Relaxed surfaces of KGe3P3 (Pnma)

Miller indices refer to the conventional cell with roughly a = 9.8 Å, b = 3.7 Å, c = 18.7 Å. A slab's termination, or an adsorbate's site, needn't be the most stable one. Unless it was free, the lattice is the bulk crystal's, which may come from another functional.

A (001) slab (12 Ge, 4 K and 12 P atoms), relaxed in r2SCAN+rVV10:
28
Lattice="3.6581 0 0 0 9.7375 0 0 0 32.3643" pbc="T T F"
K 0.915 2.629 7.971
P 0.915 6.648 8.158
Ge 2.744 5.335 8.97
P 2.744 0.113 9.371
Ge 0.915 8.401 9.653
P 0.915 2.725 11.039
Ge 2.744 1.271 11.44
Ge 2.744 6.15 11.409
P 0.915 7.603 11.833
Ge 0.915 3.547 13.189
P 2.744 4.98 13.484
Ge 2.744 0.376 13.835
P 0.915 1.736 14.622
K 0.915 7.402 15.09
K 2.744 2.336 17.274
P 2.744 8.001 17.743
Ge 0.915 9.361 18.529
P 0.915 4.758 18.88
Ge 2.744 6.191 19.175
P 2.744 2.134 20.531
Ge 0.915 8.466 20.924
Ge 0.915 3.588 20.956
P 2.744 7.013 21.326
Ge 2.744 1.336 22.711
P 0.915 9.625 22.993
Ge 0.915 4.403 23.394
P 2.744 3.09 24.207
K 2.744 7.108 24.393

A (102) slab (24 Ge, 8 K and 24 P atoms), relaxed in r2SCAN+rVV10 with the first 24 atoms held:
56
Lattice="3.6581 0 0 0 27.075 0 0 0 27.5066" pbc="T T F"
Ge 2.744 7.12 11.232
Ge 0.915 9.945 11.513
P 2.744 16.505 11.513
P 2.744 4.829 11.849
Ge 0.915 18.033 11.88
Ge 0.915 24.783 11.899
P 2.744 11.226 12.234
P 2.744 21.11 12.256
P 0.915 7.872 12.545
K 2.744 0.584 12.783
K 0.915 14.121 12.783
Ge 0.915 22.449 12.962
Ge 2.744 10.689 14.545
K 0.915 5.479 14.723
K 2.744 19.016 14.724
P 2.744 25.265 14.962
P 0.915 12.027 15.251
P 0.915 21.911 15.273
Ge 2.744 8.355 15.607
Ge 2.744 15.105 15.627
P 0.915 1.234 15.657
P 0.915 16.632 15.993
Ge 2.744 23.193 15.994
Ge 0.915 26.018 16.275
Ge 2.744 3.828 7.825
P 2.744 18.244 8.16
K 0.915 25.761 8.265
P 0.915 5.176 8.436
K 2.744 12.224 8.749
Ge 2.744 1.481 8.831
Ge 2.744 8.068 8.838
P 0.915 21.288 8.849
P 0.915 14.805 8.901
P 0.915 9.606 9.22
Ge 2.744 16.161 9.175
Ge 0.915 18.994 9.471
Ge 2.744 21.999 10.116
P 0.915 1.796 10.336
P 2.744 24.304 10.404
Ge 0.915 4.12 10.533
Ge 2.744 1.943 16.974
P 0.915 8.834 17.103
P 2.744 4.267 17.171
Ge 0.915 11.138 17.391
Ge 2.744 14.144 18.035
Ge 0.915 16.977 18.331
P 2.744 23.532 18.287
P 2.744 18.333 18.605
Ge 0.915 4.581 18.676
P 2.744 11.85 18.657
Ge 0.915 25.069 18.668
K 0.915 20.914 18.758
P 2.744 0.886 19.07
K 2.744 7.376 19.242
P 0.915 14.894 19.347
Ge 0.915 2.234 19.681

A (013) slab (48 Ge, 16 K and 48 P atoms), relaxed in r2SCAN+rVV10 with the first 44 atoms held:
112
Lattice="9.7375 0 0 0 21.7766 0 0 0 27.7249" pbc="T T F"
Ge 3.417 10.61 11.566
Ge 1.452 21.498 11.566
K 2.434 4.092 11.998
K 2.435 14.98 11.998
P 3.267 0.951 12.283
P 6.471 4.58 12.282
Ge 1.189 8.168 12.258
Ge 6.058 8.251 12.307
P 1.602 11.839 12.283
P 8.136 15.468 12.282
Ge 3.68 19.056 12.258
Ge 8.548 19.139 12.307
K 7.303 1.439 12.567
K 7.303 12.327 12.567
Ge 8.285 5.809 13
Ge 6.321 16.697 13
P 4.839 10.009 13.333
P 0.03 20.898 13.333
Ge 0.248 10.229 13.461
Ge 4.62 21.117 13.461
P 2.642 6.882 13.626
P 2.226 17.77 13.626
P 7.511 7.694 14.099
P 7.095 18.582 14.099
Ge 5.117 4.347 14.264
Ge 9.489 15.235 14.264
P 9.708 4.566 14.392
P 4.899 15.454 14.392
Ge 3.417 8.767 14.725
Ge 1.452 19.655 14.725
K 2.434 2.248 15.158
K 2.435 13.137 15.158
P 6.471 2.736 15.442
Ge 1.189 6.324 15.418
P 1.602 9.996 15.442
P 8.136 13.625 15.442
Ge 3.68 17.212 15.418
P 3.267 20.884 15.442
Ge 6.058 6.408 15.467
Ge 8.548 17.296 15.467
K 7.303 10.483 15.727
K 7.303 21.372 15.727
Ge 8.285 3.965 16.159
Ge 6.321 14.854 16.159
P 7.467 9.814 7.404
P 7.139 20.702 7.404
Ge 5.632 8.112 7.689
Ge 8.974 19.001 7.689
P 9.276 8.711 8
P 5.331 19.599 8
Ge 2.226 1.026 8.522
K 2.822 6.157 8.46
Ge 2.643 11.914 8.522
K 2.047 17.045 8.46
P 3.433 2.9 8.907
K 6.936 3.149 8.882
P 1.435 13.788 8.907
K 7.67 14.038 8.882
P 6.627 6.434 9.108
P 7.979 17.322 9.108
Ge 1.042 10.069 9.203
Ge 3.827 20.958 9.203
Ge 5.952 9.927 9.325
Ge 8.654 20.815 9.325
P 0.223 0.957 9.946
Ge 8.345 7.717 9.924
P 4.646 11.846 9.946
Ge 6.262 18.606 9.924
Ge 4.51 1.326 10.296
Ge 0.358 12.214 10.296
P 2.541 8.738 10.429
P 2.327 19.626 10.429
P 7.49 9.563 11.038
P 7.116 20.451 11.038
Ge 5.158 6.212 11.051
Ge 9.448 17.101 11.051
P 0.005 6.415 11.237
P 4.864 17.303 11.237
P 4.874 8.16 16.488
P 9.733 19.048 16.488
P 2.621 5.012 16.687
Ge 0.289 8.363 16.674
P 2.248 15.901 16.687
Ge 4.58 19.251 16.674
P 7.41 5.837 17.296
P 7.196 16.726 17.296
Ge 5.227 2.361 17.429
Ge 9.379 13.249 17.429
P 9.515 2.73 17.779
Ge 3.476 6.858 17.801
P 5.091 13.618 17.779
Ge 1.393 17.746 17.801
Ge 1.083 4.649 18.4
Ge 3.785 15.537 18.4
Ge 5.911 4.506 18.522
Ge 8.695 15.394 18.522
P 1.758 8.142 18.617
P 3.11 19.03 18.617
K 2.801 0.538 18.842
P 6.304 0.787 18.818
K 2.068 11.426 18.842
P 8.302 11.676 18.818
Ge 7.511 2.661 19.202
Ge 7.095 13.549 19.202
K 7.691 8.418 19.265
K 6.915 19.307 19.265
P 4.407 5.864 19.725
P 0.462 16.753 19.725
Ge 0.763 6.463 20.036
Ge 4.106 17.351 20.036
P 2.598 4.761 20.321
P 2.271 15.65 20.321

A (210) slab (48 Ge, 16 K and 48 P atoms), relaxed in r2SCAN+rVV10 with the first 36 atoms held:
112
Lattice="12.1798 0 0 0 18.8091 0 0 0 27.2921" pbc="T T F"
P 5.564 12.023 11.471
P 11.654 16.191 11.471
P 9.251 10.972 11.953
P 3.161 17.242 11.953
P 6.821 1.567 12.415
P 0.731 7.837 12.415
K 1.397 1.002 12.915
P 10.508 2.618 12.897
P 4.418 6.786 12.897
K 7.487 8.402 12.915
P 1.563 4.232 13.04
P 7.653 5.172 13.04
Ge 4.64 2.365 13.064
Ge 10.73 7.04 13.064
Ge 8.272 2.99 13.505
Ge 2.182 6.414 13.505
Ge 11.482 4.654 13.629
Ge 5.393 4.751 13.629
Ge 2.392 14.058 13.663
Ge 8.482 14.155 13.663
Ge 5.603 12.395 13.787
Ge 11.693 15.819 13.787
Ge 9.234 11.769 14.228
Ge 3.145 16.444 14.228
P 0.132 13.637 14.252
P 6.222 14.577 14.252
K 0.298 10.407 14.377
P 3.367 12.023 14.395
P 9.457 16.191 14.395
K 6.388 17.807 14.377
P 7.054 10.972 14.877
P 0.964 17.242 14.877
P 4.624 1.567 15.339
P 10.714 7.837 15.339
P 8.31 2.618 15.822
P 2.221 6.786 15.822
Ge 10.311 3.59 8.073
Ge 4.221 5.814 8.073
P 5.104 13.709 8.44
P 11.194 14.504 8.44
P 8.092 12.034 8.523
Ge 1.34 13.775 8.528
Ge 7.43 14.439 8.528
P 2.002 16.179 8.523
K 5.522 9.822 8.604
Ge 10.425 12.27 8.566
Ge 4.335 15.944 8.566
K 11.612 18.391 8.604
P 11.938 10.806 9.188
P 5.848 17.407 9.188
P 9.155 1.704 9.373
P 3.065 7.7 9.373
P 0.29 2.827 9.581
P 6.38 6.577 9.581
K 3.792 1.051 9.715
K 9.882 8.354 9.715
P 3.708 4.262 9.992
P 9.798 5.142 9.992
Ge 6.9 2.364 10.073
Ge 0.81 7.04 10.073
Ge 1.463 4.641 10.594
Ge 7.552 4.763 10.594
Ge 10.475 3.047 10.681
Ge 4.385 6.358 10.681
Ge 4.604 14.015 10.722
Ge 10.694 14.199 10.722
Ge 7.806 12.327 10.833
Ge 1.716 15.886 10.833
K 2.417 10.387 11.138
K 8.506 17.827 11.138
P 2.303 13.664 11.208
P 8.393 14.55 11.208
Ge 11.373 11.795 11.295
Ge 5.283 16.418 11.295
Ge 2.502 2.391 15.997
Ge 8.592 7.014 15.997
P 11.571 4.259 16.084
P 5.482 5.145 16.084
K 11.458 0.982 16.154
K 5.368 8.423 16.154
Ge 6.069 2.923 16.459
Ge 12.159 6.482 16.459
Ge 9.271 4.611 16.57
Ge 3.181 4.794 16.57
Ge 3.399 12.452 16.611
Ge 9.489 15.762 16.611
Ge 0.233 14.046 16.698
Ge 6.322 14.168 16.698
Ge 6.975 11.769 17.219
Ge 0.885 16.445 17.219
P 10.167 13.667 17.3
P 4.077 14.547 17.3
K 10.082 10.455 17.577
K 3.993 17.758 17.577
P 1.405 12.232 17.712
P 7.495 15.982 17.712
P 4.72 11.109 17.919
P 10.81 17.105 17.919
P 1.937 1.402 18.104
P 8.027 8.003 18.104
K 8.353 0.418 18.689
Ge 3.45 2.865 18.726
Ge 9.54 6.539 18.726
K 2.263 8.987 18.689
P 5.782 2.63 18.77
Ge 0.355 4.37 18.764
Ge 6.445 5.034 18.764
P 11.872 6.775 18.77
P 8.771 4.305 18.852
P 2.681 5.1 18.852
Ge 3.563 12.995 19.219
Ge 9.653 15.219 19.219

A (112) slab (48 Ge, 16 K and 48 P atoms), relaxed in r2SCAN+rVV10 with the first 42 atoms held:
112
Lattice="10.402 0 0 2.573 20.0172 0 0 0 28.268" pbc="T T F"
Ge 5.45 7.667 11.827
Ge 2.721 5.695 12.097
K 11.018 19.661 12.182
Ge 10.008 3.863 12.264
P 4.979 15.182 12.296
Ge 2.019 13.139 12.448
Ge 7.863 18.118 12.438
Ge 6.398 3.071 12.612
Ge 1.841 8.05 12.603
P 9.283 6.007 12.755
Ge 4.254 17.326 12.786
K 3.244 1.528 12.868
Ge 11.54 15.494 12.953
Ge 8.812 13.522 13.224
P 10.511 11.967 13.336
Ge 7.279 5.2 13.739
K 9.088 9.067 13.791
P 5.953 18.444 13.873
P 3.439 4.538 14.042
P 6.138 7.259 14.033
P 2.279 17.26 14.052
P 10.696 2.757 14.216
P 6.837 12.758 14.235
P 9.536 15.48 14.226
P 7.022 1.573 14.395
K 3.887 10.95 14.477
Ge 5.696 14.818 14.529
P 2.464 8.05 14.932
Ge 4.163 6.495 15.044
Ge 1.435 4.523 15.315
K 9.731 18.489 15.4
Ge 8.721 2.691 15.482
P 3.692 14.011 15.513
Ge 11.134 11.967 15.665
Ge 6.577 16.946 15.656
Ge 5.112 1.899 15.83
Ge 10.956 6.878 15.82
P 7.996 4.835 15.972
Ge 2.967 16.154 16.004
K 1.957 0.356 16.086
Ge 10.254 14.323 16.171
Ge 7.525 12.351 16.441
K 5.943 13.506 7.434
P 3.119 5.517 7.471
P 12.067 16.14 7.698
P 10.003 15.398 7.795
P 5.082 10.471 8.233
Ge 1.192 5.867 8.529
Ge 6.13 8.474 8.554
Ge 8.624 17.072 8.632
K 10.012 0.626 8.746
Ge 4.161 6.947 8.893
Ge 3.016 14.451 9.005
P 6.455 16.345 9.002
P 10.696 3.824 9.061
Ge 5.514 18.563 9.18
K 4.788 2.923 9.251
Ge 8.324 4.226 9.32
Ge 3.449 9.282 9.385
Ge 9.226 19.275 9.383
P 10.628 7.539 9.575
Ge 10.069 14.672 10.042
Ge 2.37 16.617 9.973
P 11.781 13.141 10.1
K 9.98 10.53 10.25
Ge 8.731 6.464 10.473
P 7.244 19.603 10.517
P 7.331 8.412 10.66
P 4.719 5.726 10.832
P 3.668 18.418 10.762
P 1.532 3.791 10.99
P 8.103 13.916 11.006
K 5.235 12.093 11.116
P 10.738 16.655 11.08
P 8.332 2.721 11.19
Ge 6.971 15.982 11.304
P 3.793 9.267 11.788
P 9.182 10.75 16.48
Ge 6.004 4.035 16.964
P 4.643 17.297 17.078
P 2.237 3.362 17.188
K 7.74 7.924 17.152
P 4.872 6.101 17.262
P 11.443 16.226 17.278
P 8.256 14.291 17.436
P 9.307 1.599 17.506
P 5.644 11.605 17.608
P 5.731 0.415 17.751
Ge 4.244 13.554 17.795
K 2.995 9.487 18.018
Ge 2.906 5.345 18.226
P 1.194 6.877 18.168
Ge 10.605 3.4 18.295
P 2.346 12.478 18.693
Ge 3.749 0.742 18.885
Ge 9.526 10.735 18.883
Ge 4.651 15.791 18.948
K 8.187 17.094 19.017
Ge 7.461 1.454 19.088
P 2.278 16.193 19.207
P 6.52 3.672 19.266
Ge 9.959 5.566 19.263
Ge 8.814 13.07 19.375
K 2.963 19.391 19.522
Ge 4.351 2.945 19.636
Ge 6.845 11.544 19.714
Ge 11.783 14.15 19.739
P 7.893 9.546 20.035
P 2.972 4.62 20.473
P 0.908 3.878 20.57
K 7.031 6.512 20.834
P 9.856 14.501 20.797

A (100) slab (24 Ge, 8 K and 24 P atoms), relaxed in r2SCAN+rVV10:
56
Lattice="3.6581 0 0 0 18.8091 0 0 0 34.9752" pbc="T T F"
Ge 2.744 11.394 7.946
P 0.915 1.84 8.392
Ge 2.744 13.838 8.748
P 0.915 10.819 9.408
Ge 2.744 2.661 9.483
P 2.744 4.991 9.971
P 0.915 14.561 10.061
K 2.744 8.268 10.201
K 0.915 17.961 10.348
Ge 0.915 12.443 11.061
Ge 0.915 4.835 11.446
P 2.744 1.619 11.681
P 2.744 12.09 12.507
Ge 0.915 2.68 12.709
P 0.915 6.86 12.678
Ge 2.744 16.441 12.869
Ge 2.744 14.064 13.792
Ge 2.744 6.447 14.092
P 0.915 17.247 14.215
P 2.744 4.248 14.872
K 0.915 10.412 14.955
K 2.744 0.965 15.154
P 0.915 13.627 15.241
P 2.744 7.863 15.91
Ge 0.915 15.806 16.015
Ge 0.915 4.681 16.334
Ge 0.915 7.07 17.272
P 2.744 16.173 17.439
P 0.915 2.636 17.536
Ge 2.744 11.739 17.704
Ge 2.744 14.128 18.641
Ge 2.744 3.003 18.96
P 0.915 10.946 19.066
P 2.744 5.182 19.734
K 0.915 17.844 19.821
K 2.744 8.397 20.02
P 0.915 14.561 20.103
P 2.744 1.562 20.76
Ge 0.915 12.362 20.883
Ge 0.915 4.745 21.183
Ge 0.915 2.369 22.107
P 2.744 11.949 22.297
Ge 2.744 16.129 22.267
P 0.915 6.719 22.468
P 0.915 17.19 23.294
Ge 2.744 13.974 23.53
Ge 2.744 6.366 23.915
K 2.744 0.848 24.627
K 0.915 10.541 24.774
P 2.744 4.248 24.914
P 0.915 13.818 25.004
Ge 0.915 16.148 25.492
P 2.744 7.991 25.567
Ge 0.915 4.971 26.227
P 2.744 16.969 26.583
Ge 0.915 7.415 27.03

A (305) slab (60 Ge, 20 K and 60 P atoms), relaxed in r2SCAN+rVV10 with the first 84 atoms held:
140
Lattice="3.6581 0 0 0 74.5285 0 0 0 31.2341" pbc="T T F"
K 0.915 68.998 11.971
P 2.744 1.478 12.08
Ge 0.915 5.168 12.059
Ge 2.744 14.601 12.248
Ge 2.744 42.756 12.435
Ge 2.744 29.588 12.526
P 2.744 12.264 12.655
P 0.915 49.567 12.7
P 2.744 52.936 12.695
Ge 0.915 17.39 12.785
Ge 0.915 2.747 12.905
P 0.915 44.244 12.939
P 2.744 31.851 12.971
K 0.915 60.215 13.119
K 2.744 7.952 13.2
P 0.915 36.317 13.349
P 2.744 23.923 13.38
Ge 2.744 65.42 13.414
Ge 2.744 50.778 13.534
P 0.915 15.232 13.624
P 2.744 18.6 13.619
P 0.915 55.903 13.664
Ge 0.915 38.58 13.793
Ge 0.915 25.411 13.884
Ge 0.915 53.566 14.071
P 0.915 66.689 14.239
Ge 2.744 62.999 14.26
K 2.744 73.697 14.348
K 0.915 21.433 14.429
P 2.744 28.441 14.538
Ge 0.915 32.131 14.516
Ge 2.744 41.565 14.706
Ge 2.744 69.72 14.892
Ge 2.744 56.551 14.984
P 2.744 39.227 15.113
P 0.915 2.002 15.158
P 2.744 5.37 15.152
Ge 0.915 44.353 15.242
Ge 0.915 29.71 15.363
P 2.744 58.814 15.428
P 0.915 71.208 15.396
K 0.915 12.65 15.576
K 2.744 34.915 15.658
P 2.744 50.886 15.838
P 0.915 63.28 15.806
Ge 2.744 17.855 15.871
Ge 2.744 3.212 15.992
P 0.915 8.338 16.121
P 0.915 42.195 16.082
P 2.744 45.563 16.076
Ge 0.915 52.374 16.342
Ge 0.915 65.543 16.251
Ge 0.915 6.001 16.528
Ge 2.744 15.434 16.718
P 0.915 19.124 16.696
K 2.744 26.132 16.806
K 0.915 48.396 16.886
P 2.744 55.405 16.995
Ge 0.915 59.094 16.974
Ge 2.744 68.528 17.163
Ge 2.744 22.155 17.35
Ge 2.744 8.986 17.441
P 0.915 28.965 17.615
P 2.744 32.334 17.61
P 2.744 66.19 17.57
Ge 0.915 71.316 17.7
Ge 0.915 56.673 17.82
P 2.744 11.249 17.886
P 0.915 23.643 17.854
K 0.915 39.613 18.034
K 2.744 61.878 18.115
P 2.744 3.321 18.295
P 0.915 15.715 18.264
Ge 2.744 44.818 18.329
Ge 2.744 30.176 18.449
P 0.915 69.158 18.539
P 2.744 72.527 18.534
P 0.915 35.301 18.579
Ge 0.915 17.978 18.708
Ge 0.915 4.809 18.799
Ge 0.915 32.964 18.986
Ge 2.744 42.397 19.175
P 0.915 46.087 19.154
K 2.744 53.095 19.263
P 2.744 73.322 7.789
K 0.915 6.488 8.536
P 0.915 2.026 8.645
Ge 2.744 11.643 8.554
P 0.915 69.949 8.798
Ge 2.744 71.318 9.041
Ge 0.915 74.217 8.953
Ge 2.744 9.214 9.342
P 0.915 12.926 9.291
Ge 2.744 2.558 10.011
Ge 2.744 15.771 9.953
K 2.744 19.932 10.246
P 2.744 26.004 10.218
P 2.744 4.821 10.522
P 0.915 17.27 10.471
P 0.915 22.506 10.602
P 0.915 9.382 10.869
K 0.915 33.457 10.949
Ge 2.744 23.826 11.018
Ge 2.744 38.609 11.048
P 0.915 28.977 11.2
Ge 0.915 11.679 11.28
Ge 0.915 73.414 11.317
P 2.744 71.942 11.408
Ge 0.915 26.63 11.593
Ge 2.744 36.174 11.816
P 0.915 39.865 11.814
K 2.744 46.945 12.668
K 0.915 0.62 18.566
P 2.744 7.7 19.42
Ge 0.915 11.392 19.418
Ge 2.744 20.936 19.641
P 0.915 50.152 19.826
Ge 2.744 48.68 19.917
P 2.744 18.588 20.034
Ge 2.744 35.886 19.954
Ge 0.915 8.956 20.186
Ge 0.915 23.739 20.216
K 2.744 14.108 20.285
P 2.744 38.183 20.365
P 2.744 25.06 20.632
P 0.915 42.744 20.712
P 2.744 30.296 20.763
P 0.915 21.561 21.016
K 0.915 27.633 20.988
Ge 0.915 45.007 21.223
Ge 0.915 31.794 21.281
P 2.744 34.639 21.943
Ge 0.915 38.351 21.892
Ge 0.915 50.776 22.193
Ge 2.744 47.876 22.281
P 2.744 52.145 22.436
P 2.744 45.539 22.589
Ge 0.915 35.922 22.68
K 2.744 41.077 22.698
P 0.915 48.771 23.445

A (205) slab (48 Ge, 16 K and 48 P atoms), relaxed in r2SCAN+rVV10 with the first 50 atoms held:
112
Lattice="3.6581 0 0 0 61.5271 0 0 0 29.9538" pbc="T T F"
Ge 2.744 35.834 12.277
P 2.744 38.141 12.261
P 0.915 18.709 12.5
Ge 2.744 21.809 12.535
P 2.744 52.197 12.565
K 0.915 12.142 12.695
P 0.915 23.368 12.731
K 0.915 55.135 12.793
P 2.744 45.796 12.887
P 0.915 48.898 13.243
Ge 2.744 15.098 13.258
P 2.744 4.924 13.734
Ge 0.915 38.724 13.719
P 0.915 8.025 14.09
P 2.744 30.454 14.246
K 2.744 60.214 14.184
K 2.744 41.68 14.282
P 0.915 1.625 14.412
Ge 0.915 32.013 14.442
P 2.744 35.113 14.477
P 0.915 15.681 14.716
Ge 0.915 17.987 14.7
Ge 2.744 51.917 14.922
Ge 2.744 2.977 14.987
Ge 0.915 5.816 14.956
Ge 2.744 21.095 14.998
Ge 0.915 23.934 14.967
Ge 0.915 36.521 15.032
P 2.744 11.23 15.238
Ge 2.744 8.924 15.254
P 2.744 25.286 15.542
P 0.915 53.325 15.476
Ge 2.744 56.425 15.511
K 0.915 46.758 15.672
P 0.915 57.984 15.708
K 0.915 28.224 15.77
P 2.744 18.885 15.863
P 0.915 21.987 16.22
Ge 2.744 49.714 16.234
Ge 0.915 11.813 16.696
P 2.744 39.54 16.71
P 0.915 42.642 17.067
P 2.744 3.543 17.223
K 2.744 33.303 17.161
K 2.744 14.769 17.259
Ge 0.915 5.102 17.419
P 0.915 36.241 17.388
P 2.744 8.202 17.454
P 0.915 50.297 17.693
Ge 0.915 52.604 17.677
P 2.744 58.473 7.785
P 0.915 0.313 7.934
Ge 0.915 59.635 8.671
Ge 2.744 44.35 9.049
K 2.744 52.856 9.084
Ge 2.744 1.102 9.177
P 2.744 3.41 9.184
P 0.915 45.766 9.455
Ge 2.744 48.694 9.51
P 0.915 55.448 9.466
Ge 2.744 56.835 9.484
P 0.915 50.265 9.736
K 0.915 39.245 9.941
Ge 2.744 42.112 10.256
Ge 0.915 3.946 10.612
P 2.744 31.852 10.737
P 0.915 34.969 11.102
Ge 0.915 59.349 11.132
K 2.744 6.664 11.299
P 2.744 0.395 11.437
P 2.744 57.96 11.647
P 0.915 42.606 11.708
Ge 0.915 44.943 11.663
P 0.915 28.501 11.774
K 2.744 25.935 11.924
Ge 0.915 1.819 12.036
Ge 2.744 17.317 11.987
Ge 2.744 29.874 11.958
Ge 0.915 32.743 11.954
Ge 2.744 48.02 12.013
Ge 0.915 50.839 11.975
Ge 2.744 25.092 17.917
Ge 0.915 40.418 17.941
K 0.915 0.976 18.03
Ge 0.915 9.593 17.967
Ge 2.744 37.599 17.979
Ge 2.744 55.695 17.999
Ge 0.915 58.564 17.996
P 2.744 45.832 18.245
P 2.744 59.937 18.18
P 0.915 30.478 18.306
Ge 2.744 43.495 18.291
P 0.915 26.516 18.517
K 0.915 20.247 18.655
Ge 2.744 29.089 18.821
P 2.744 53.469 18.851
P 0.915 56.586 19.217
Ge 2.744 22.965 19.341
Ge 0.915 46.326 19.698
K 2.744 49.193 20.012
P 2.744 38.173 20.218
Ge 0.915 39.744 20.444
Ge 0.915 31.603 20.47
P 2.744 32.99 20.488
P 2.744 42.672 20.499
P 0.915 23.501 20.77
Ge 0.915 25.809 20.777
K 0.915 35.582 20.87
Ge 0.915 44.088 20.905
Ge 2.744 28.803 21.283
P 2.744 26.598 22.02
P 0.915 29.965 22.169

A (205) slab (48 Ge, 16 K and 48 P atoms), relaxed in r2SCAN+rVV10 with the first 50 atoms held:
112
Lattice="3.6581 0 0 0 61.5271 0 0 0 29.9538" pbc="T T F"
Ge 2.744 35.834 12.277
P 2.744 38.141 12.261
P 0.915 18.709 12.5
Ge 2.744 21.809 12.535
P 2.744 52.197 12.565
K 0.915 12.142 12.695
P 0.915 23.368 12.731
K 0.915 55.135 12.793
P 2.744 45.796 12.887
P 0.915 48.898 13.243
Ge 2.744 15.098 13.258
P 2.744 4.924 13.734
Ge 0.915 38.724 13.719
P 0.915 8.025 14.09
P 2.744 30.454 14.246
K 2.744 60.214 14.184
K 2.744 41.68 14.282
P 0.915 1.625 14.412
Ge 0.915 32.013 14.442
P 2.744 35.113 14.477
P 0.915 15.681 14.716
Ge 0.915 17.987 14.7
Ge 2.744 51.917 14.922
Ge 2.744 2.977 14.987
Ge 0.915 5.816 14.956
Ge 2.744 21.095 14.998
Ge 0.915 23.934 14.967
Ge 0.915 36.521 15.032
P 2.744 11.23 15.238
Ge 2.744 8.924 15.254
P 2.744 25.286 15.542
P 0.915 53.325 15.476
Ge 2.744 56.425 15.511
K 0.915 46.758 15.672
P 0.915 57.984 15.708
K 0.915 28.224 15.77
P 2.744 18.885 15.863
P 0.915 21.987 16.22
Ge 2.744 49.714 16.234
Ge 0.915 11.813 16.696
P 2.744 39.54 16.71
P 0.915 42.642 17.067
P 2.744 3.543 17.223
K 2.744 33.303 17.161
K 2.744 14.769 17.259
Ge 0.915 5.102 17.419
P 0.915 36.241 17.388
P 2.744 8.202 17.454
P 0.915 50.297 17.693
Ge 0.915 52.604 17.677
P 2.744 58.433 7.827
P 0.915 0.253 7.966
Ge 0.915 59.579 8.744
Ge 2.744 44.371 8.993
K 2.744 52.856 9.031
Ge 2.744 1.067 9.19
P 2.744 3.381 9.165
P 0.915 45.777 9.455
Ge 2.744 48.681 9.54
P 0.915 55.401 9.489
Ge 2.744 56.792 9.518
P 0.915 50.256 9.733
K 0.915 39.311 9.954
Ge 2.744 42.143 10.244
Ge 0.915 3.92 10.593
P 2.744 31.866 10.728
P 0.915 34.973 11.099
Ge 0.915 59.319 11.215
K 2.744 6.627 11.271
P 2.744 0.385 11.458
P 0.915 42.618 11.708
Ge 0.915 44.95 11.654
P 2.744 57.901 11.672
P 0.915 28.518 11.809
Ge 0.915 1.808 12.03
Ge 2.744 17.325 11.974
K 2.744 25.938 11.977
Ge 2.744 29.897 11.95
Ge 0.915 32.752 11.953
Ge 2.744 48.012 12.027
Ge 0.915 50.838 11.975
Ge 2.744 25.103 17.923
Ge 0.915 40.426 17.927
K 0.915 0.973 17.976
Ge 0.915 9.586 17.98
Ge 2.744 37.6 17.979
Ge 2.744 55.686 18.001
Ge 0.915 58.541 18.003
P 2.744 59.92 18.145
P 2.744 45.82 18.246
P 0.915 30.537 18.282
Ge 2.744 43.488 18.299
P 0.915 26.526 18.496
K 0.915 20.284 18.683
Ge 2.744 29.119 18.739
P 2.744 53.465 18.855
P 0.915 56.572 19.226
Ge 2.744 22.99 19.361
Ge 0.915 46.295 19.71
K 2.744 49.127 19.999
P 2.744 38.182 20.221
Ge 0.915 31.646 20.436
Ge 0.915 39.757 20.414
P 2.744 33.037 20.465
P 2.744 42.661 20.499
P 0.915 23.53 20.789
Ge 0.915 25.844 20.764
K 0.915 35.582 20.923
Ge 0.915 44.067 20.961
Ge 2.744 28.859 21.21
P 2.744 26.657 21.988
P 0.915 30.005 22.127
